Relaxed surfaces of SiCu6 (Cmcm)

Miller indices refer to the conventional cell with roughly a = 7.6 Å, b = 4.4 Å, c = 29.0 Å. A slab's termination, or an adsorbate's site, needn't be the most stable one. Unless it was free, the lattice is the bulk crystal's, which may come from another functional.

A (001) slab (36 Cu and 6 Si atoms), relaxed in r2SCAN:
42
Lattice="4.3884 0 0 -2.1933 3.801 0 0 0 41.1175" pbc="T T F"
Si 0.398 0.689 7.139
Cu 2.591 1.948 7.064
Cu 0.393 3.218 7.064
Cu 1.85 0.686 9.184
Cu -0.33 1.945 9.184
Cu 1.864 3.227 9.163
Cu 0.388 0.672 11.232
Cu 2.581 1.965 11.238
Cu 0.412 3.218 11.238
Cu 1.857 0.684 13.308
Cu -0.335 1.95 13.308
Si 1.858 3.218 13.3
Cu 0.384 0.666 15.372
Cu 2.58 1.965 15.378
Cu 0.412 3.216 15.378
Cu 1.854 0.683 17.425
Cu -0.335 1.947 17.425
Cu 1.86 3.221 17.453
Si 0.392 0.679 19.421
Cu 2.578 1.963 19.541
Cu 0.412 3.214 19.541
Cu 1.783 0.587 21.576
Cu -0.382 1.838 21.576
Si 1.803 3.122 21.697
Cu 0.335 0.58 23.665
Cu 2.53 1.854 23.692
Cu 0.341 3.118 23.692
Cu 1.783 0.585 25.739
Cu -0.385 1.836 25.739
Cu 1.811 3.135 25.746
Si 0.337 0.583 27.817
Cu 2.53 1.851 27.809
Cu 0.338 3.117 27.809
Cu 1.784 0.583 29.88
Cu -0.386 1.836 29.88
Cu 1.807 3.129 29.885
Cu 2.525 1.856 31.933
Cu 0.346 3.115 31.933
Cu 0.331 0.574 31.955
Si 1.797 3.112 33.978
Cu 1.802 0.583 34.054
Cu -0.396 1.853 34.054

A (001) slab with H added as an adsorbate (108 Cu, 1 H and 18 Si atoms), relaxed in r2SCAN with the first 63 atoms held:
127
Lattice="-6.5817 3.801 0 -0.0017 -7.6019 0 0 0 41.1175" pbc="T T F"
Cu -1.799 -5.654 5.814
Cu -3.998 -4.384 5.814
Cu -3.992 -1.853 5.814
Cu -6.191 -0.583 5.814
Cu -1.802 -0.583 5.814
Cu -6.186 1.948 5.814
Si -6.186 -3.112 5.889
Si -1.797 -3.112 5.889
Si -3.991 0.689 5.889
Cu -0.332 -5.657 7.934
Cu -2.526 -4.375 7.913
Cu -4.734 -3.115 7.934
Cu -0.346 -3.115 7.934
Cu -2.525 -1.856 7.934
Cu -4.72 -0.574 7.913
Cu -0.331 -0.574 7.913
Cu -2.539 0.686 7.934
Cu -4.718 1.945 7.934
Cu -1.809 -5.637 9.988
Cu -3.979 -4.384 9.988
Cu -6.195 -3.129 9.982
Cu -1.807 -3.129 9.982
Cu -4.002 -1.836 9.988
Cu -6.172 -0.583 9.988
Cu -1.784 -0.583 9.988
Cu -4 0.672 9.982
Cu -6.195 1.965 9.988
Cu -0.337 -5.652 12.058
Si -2.532 -4.384 12.05
Cu -4.727 -3.117 12.058
Cu -0.338 -3.117 12.058
Cu -2.53 -1.851 12.058
Si -4.725 -0.583 12.05
Si -0.337 -0.583 12.05
Cu -2.532 0.684 12.058
Cu -4.724 1.95 12.058
Cu -1.81 -5.637 14.128
Cu -3.978 -4.386 14.128
Cu -6.199 -3.135 14.122
Cu -1.811 -3.135 14.122
Cu -4.004 -1.836 14.128
Cu -6.171 -0.585 14.128
Cu -1.783 -0.585 14.128
Cu -4.004 0.666 14.122
Cu -6.197 1.965 14.128
Cu -0.337 -5.655 16.175
Cu -2.53 -4.381 16.203
Cu -4.729 -3.118 16.175
Cu -0.341 -3.118 16.175
Cu -2.53 -1.854 16.175
Cu -4.724 -0.58 16.203
Cu -0.335 -0.58 16.203
Cu -2.534 0.683 16.175
Cu -4.724 1.947 16.175
Si -6.191 -3.122 18.171
Si -1.803 -3.122 18.171
Si -3.996 0.679 18.171
Cu -1.813 -5.639 18.291
Cu -3.978 -4.388 18.291
Cu -4.006 -1.838 18.291
Cu -6.171 -0.587 18.291
Cu -1.783 -0.587 18.291
Cu -6.199 1.963 18.291
Cu -0.386 -5.766 20.33
Cu -4.803 -3.214 20.329
Cu -0.415 -3.214 20.33
Cu -2.579 -1.965 20.331
Cu -2.608 0.587 20.33
Cu -4.772 1.836 20.33
Si -2.588 -4.479 20.455
Si -4.782 -0.678 20.454
Si -0.394 -0.678 20.454
Cu -4.052 -4.483 22.45
Cu -6.251 -3.22 22.423
Cu -1.862 -3.22 22.423
Cu -4.056 -1.947 22.45
Cu -4.056 0.581 22.422
Cu -1.863 -5.748 22.451
Cu -6.245 -0.682 22.451
Cu -1.857 -0.682 22.45
Cu -6.249 1.855 22.45
Cu -0.393 -5.763 24.494
Cu -2.585 -4.464 24.501
Cu -4.806 -3.215 24.494
Cu -0.417 -3.214 24.493
Cu -2.585 -1.961 24.494
Cu -4.777 -0.663 24.5
Cu -0.389 -0.663 24.501
Cu -2.611 0.585 24.494
Cu -4.777 1.839 24.495
Cu -1.87 -5.748 26.562
Cu -4.057 -4.48 26.567
Si -6.251 -3.213 26.57
Si -1.867 -3.213 26.572
Cu -4.058 -1.946 26.562
Cu -6.253 -0.682 26.559
Cu -1.866 -0.681 26.564
Si -4.055 0.585 26.573
Cu -6.25 1.854 26.559
Cu -0.401 -5.765 28.621
Cu -2.589 -4.468 28.64
Cu -4.802 -3.205 28.633
Cu -0.424 -3.205 28.619
Cu -2.591 -1.957 28.643
Cu -4.784 -0.667 28.632
Cu -0.397 -0.666 28.623
Cu -2.612 0.59 28.642
Cu -4.778 1.837 28.631
Cu -6.271 -0.674 30.643
Cu -1.874 -5.74 30.703
Cu -4.048 -4.476 30.668
Cu -6.257 -3.214 30.681
Cu -1.874 -3.209 30.722
Cu -4.064 -1.921 30.707
Cu -1.85 -0.675 30.693
Cu -4.061 0.572 30.724
Cu -6.256 1.866 30.658
Si -2.584 -4.475 32.736
Si -4.833 -0.676 32.715
Si -0.351 -0.676 32.706
Cu -0.383 -5.734 32.808
Cu -4.777 -3.218 32.78
Cu -0.38 -3.205 32.807
Cu -4.779 1.877 32.78
Cu -2.555 -1.943 32.853
Cu -2.55 0.606 32.852
H -3.384 -0.667 33.718

A (001) slab with H added as an adsorbate (108 Cu, 1 H and 18 Si atoms), relaxed in r2SCAN with the first 63 atoms held:
127
Lattice="-6.5817 3.801 0 -0.0017 -7.6019 0 0 0 41.1175" pbc="T T F"
Cu -1.799 -5.654 5.814
Cu -3.998 -4.384 5.814
Cu -3.992 -1.853 5.814
Cu -6.191 -0.583 5.814
Cu -1.802 -0.583 5.814
Cu -6.186 1.948 5.814
Si -6.186 -3.112 5.889
Si -1.797 -3.112 5.889
Si -3.991 0.689 5.889
Cu -0.332 -5.657 7.934
Cu -2.526 -4.375 7.913
Cu -4.734 -3.115 7.934
Cu -0.346 -3.115 7.934
Cu -2.525 -1.856 7.934
Cu -4.72 -0.574 7.913
Cu -0.331 -0.574 7.913
Cu -2.539 0.686 7.934
Cu -4.718 1.945 7.934
Cu -1.809 -5.637 9.988
Cu -3.979 -4.384 9.988
Cu -6.195 -3.129 9.982
Cu -1.807 -3.129 9.982
Cu -4.002 -1.836 9.988
Cu -6.172 -0.583 9.988
Cu -1.784 -0.583 9.988
Cu -4 0.672 9.982
Cu -6.195 1.965 9.988
Cu -0.337 -5.652 12.058
Si -2.532 -4.384 12.05
Cu -4.727 -3.117 12.058
Cu -0.338 -3.117 12.058
Cu -2.53 -1.851 12.058
Si -4.725 -0.583 12.05
Si -0.337 -0.583 12.05
Cu -2.532 0.684 12.058
Cu -4.724 1.95 12.058
Cu -1.81 -5.637 14.128
Cu -3.978 -4.386 14.128
Cu -6.199 -3.135 14.122
Cu -1.811 -3.135 14.122
Cu -4.004 -1.836 14.128
Cu -6.171 -0.585 14.128
Cu -1.783 -0.585 14.128
Cu -4.004 0.666 14.122
Cu -6.197 1.965 14.128
Cu -0.337 -5.655 16.175
Cu -2.53 -4.381 16.203
Cu -4.729 -3.118 16.175
Cu -0.341 -3.118 16.175
Cu -2.53 -1.854 16.175
Cu -4.724 -0.58 16.203
Cu -0.335 -0.58 16.203
Cu -2.534 0.683 16.175
Cu -4.724 1.947 16.175
Si -6.191 -3.122 18.171
Si -1.803 -3.122 18.171
Si -3.996 0.679 18.171
Cu -1.813 -5.639 18.291
Cu -3.978 -4.388 18.291
Cu -4.006 -1.838 18.291
Cu -6.171 -0.587 18.291
Cu -1.783 -0.587 18.291
Cu -6.199 1.963 18.291
Cu -0.385 -5.767 20.329
Cu -4.802 -3.215 20.329
Cu -0.414 -3.215 20.329
Cu -2.578 -1.966 20.329
Cu -2.607 0.586 20.33
Cu -4.771 1.835 20.329
Si -2.586 -4.48 20.454
Si -4.78 -0.679 20.454
Si -0.391 -0.679 20.453
Cu -1.861 -5.749 22.45
Cu -4.05 -4.485 22.448
Cu -6.249 -3.222 22.422
Cu -1.861 -3.221 22.422
Cu -4.054 -1.949 22.45
Cu -6.243 -0.684 22.448
Cu -1.855 -0.684 22.446
Cu -4.054 0.58 22.422
Cu -6.247 1.852 22.45
Cu -0.387 -5.766 24.492
Cu -2.582 -4.468 24.5
Cu -4.802 -3.219 24.494
Cu -0.413 -3.219 24.492
Cu -2.58 -1.965 24.493
Cu -4.774 -0.667 24.5
Cu -0.387 -0.667 24.5
Cu -2.606 0.582 24.492
Cu -4.773 1.835 24.493
Cu -1.863 -5.753 26.556
Cu -4.056 -4.488 26.57
Si -6.247 -3.219 26.564
Si -1.861 -3.22 26.566
Cu -4.054 -1.954 26.561
Cu -6.246 -0.688 26.562
Cu -1.86 -0.687 26.565
Si -4.052 0.581 26.569
Cu -6.246 1.846 26.555
Cu -0.395 -5.771 28.62
Cu -2.585 -4.478 28.637
Cu -4.801 -3.218 28.638
Cu -0.419 -3.22 28.619
Cu -2.583 -1.969 28.631
Cu -4.772 -0.676 28.628
Cu -0.383 -0.676 28.621
Cu -2.605 0.581 28.631
Cu -4.778 1.831 28.637
Cu -6.239 -0.691 30.649
Cu -1.872 -5.756 30.687
Cu -4.051 -4.493 30.679
Cu -6.258 -3.225 30.693
Cu -1.871 -3.229 30.707
Cu -4.052 -1.946 30.694
Cu -1.836 -0.692 30.678
Cu -4.05 0.566 30.714
Cu -6.257 1.843 30.671
Si -2.604 -4.498 32.722
Si -4.819 -0.696 32.713
Si -0.305 -0.696 32.714
Cu -0.39 -5.744 32.774
Cu -4.776 -3.221 32.822
Cu -0.382 -3.235 32.771
Cu -2.608 -1.965 32.83
Cu -2.603 0.582 32.834
Cu -4.775 1.84 32.823
H -1.761 -0.695 33.692

A (001) slab with H added as an adsorbate (108 Cu, 1 H and 18 Si atoms), relaxed in r2SCAN with the first 63 atoms held:
127
Lattice="-6.5817 3.801 0 -0.0017 -7.6019 0 0 0 41.1175" pbc="T T F"
Cu -1.799 -5.654 5.814
Cu -3.998 -4.384 5.814
Cu -3.992 -1.853 5.814
Cu -6.191 -0.583 5.814
Cu -1.802 -0.583 5.814
Cu -6.186 1.948 5.814
Si -6.186 -3.112 5.889
Si -1.797 -3.112 5.889
Si -3.991 0.689 5.889
Cu -0.332 -5.657 7.934
Cu -2.526 -4.375 7.913
Cu -4.734 -3.115 7.934
Cu -0.346 -3.115 7.934
Cu -2.525 -1.856 7.934
Cu -4.72 -0.574 7.913
Cu -0.331 -0.574 7.913
Cu -2.539 0.686 7.934
Cu -4.718 1.945 7.934
Cu -1.809 -5.637 9.988
Cu -3.979 -4.384 9.988
Cu -6.195 -3.129 9.982
Cu -1.807 -3.129 9.982
Cu -4.002 -1.836 9.988
Cu -6.172 -0.583 9.988
Cu -1.784 -0.583 9.988
Cu -4 0.672 9.982
Cu -6.195 1.965 9.988
Cu -0.337 -5.652 12.058
Si -2.532 -4.384 12.05
Cu -4.727 -3.117 12.058
Cu -0.338 -3.117 12.058
Cu -2.53 -1.851 12.058
Si -4.725 -0.583 12.05
Si -0.337 -0.583 12.05
Cu -2.532 0.684 12.058
Cu -4.724 1.95 12.058
Cu -1.81 -5.637 14.128
Cu -3.978 -4.386 14.128
Cu -6.199 -3.135 14.122
Cu -1.811 -3.135 14.122
Cu -4.004 -1.836 14.128
Cu -6.171 -0.585 14.128
Cu -1.783 -0.585 14.128
Cu -4.004 0.666 14.122
Cu -6.197 1.965 14.128
Cu -0.337 -5.655 16.175
Cu -2.53 -4.381 16.203
Cu -4.729 -3.118 16.175
Cu -0.341 -3.118 16.175
Cu -2.53 -1.854 16.175
Cu -4.724 -0.58 16.203
Cu -0.335 -0.58 16.203
Cu -2.534 0.683 16.175
Cu -4.724 1.947 16.175
Si -6.191 -3.122 18.171
Si -1.803 -3.122 18.171
Si -3.996 0.679 18.171
Cu -1.813 -5.639 18.291
Cu -3.978 -4.388 18.291
Cu -4.006 -1.838 18.291
Cu -6.171 -0.587 18.291
Cu -1.783 -0.587 18.291
Cu -6.199 1.963 18.291
Cu -0.386 -5.768 20.33
Cu -4.803 -3.217 20.33
Cu -0.414 -3.217 20.33
Cu -2.579 -1.967 20.33
Cu -2.607 0.584 20.33
Cu -4.772 1.834 20.33
Si -2.588 -4.482 20.458
Si -4.782 -0.681 20.456
Si -0.393 -0.681 20.458
Cu -6.249 -3.222 22.422
Cu -1.86 -3.222 22.422
Cu -4.054 0.579 22.42
Cu -1.86 -5.749 22.453
Cu -4.049 -4.485 22.453
Cu -4.054 -1.948 22.453
Cu -6.243 -0.684 22.454
Cu -1.855 -0.684 22.453
Cu -6.247 1.853 22.453
Cu -0.386 -5.768 24.495
Cu -2.578 -4.465 24.503
Cu -4.802 -3.218 24.495
Cu -0.413 -3.217 24.494
Cu -2.579 -1.965 24.494
Cu -4.771 -0.663 24.502
Cu -0.383 -0.664 24.501
Cu -2.607 0.585 24.494
Cu -4.772 1.835 24.494
Cu -1.859 -5.753 26.562
Cu -4.052 -4.486 26.562
Si -6.245 -3.215 26.585
Si -1.857 -3.217 26.576
Cu -4.053 -1.955 26.556
Cu -6.248 -0.688 26.556
Cu -1.855 -0.684 26.557
Si -4.05 0.585 26.584
Cu -6.246 1.851 26.557
Cu -0.39 -5.763 28.64
Cu -2.585 -4.478 28.63
Cu -4.795 -3.218 28.64
Cu -0.407 -3.215 28.622
Cu -2.58 -1.96 28.621
Cu -4.779 -0.678 28.621
Cu -0.387 -0.672 28.635
Cu -2.602 0.581 28.633
Cu -4.777 1.837 28.633
Cu -1.872 -5.752 30.698
Cu -4.045 -4.497 30.698
Cu -6.248 -3.223 30.699
Cu -1.864 -3.23 30.671
Cu -4.049 -1.944 30.677
Cu -6.24 -0.678 30.677
Cu -1.848 -0.68 30.69
Cu -4.064 0.56 30.696
Cu -6.245 1.86 30.69
Si -2.575 -4.46 32.715
Si -4.824 -0.757 32.722
Si -0.389 -0.675 32.725
Cu -0.403 -5.754 32.822
Cu -4.781 -3.227 32.822
Cu -0.407 -3.22 32.774
Cu -2.584 -1.963 32.774
Cu -2.572 0.592 32.836
Cu -4.782 1.868 32.836
H -4.11 0.481 33.711
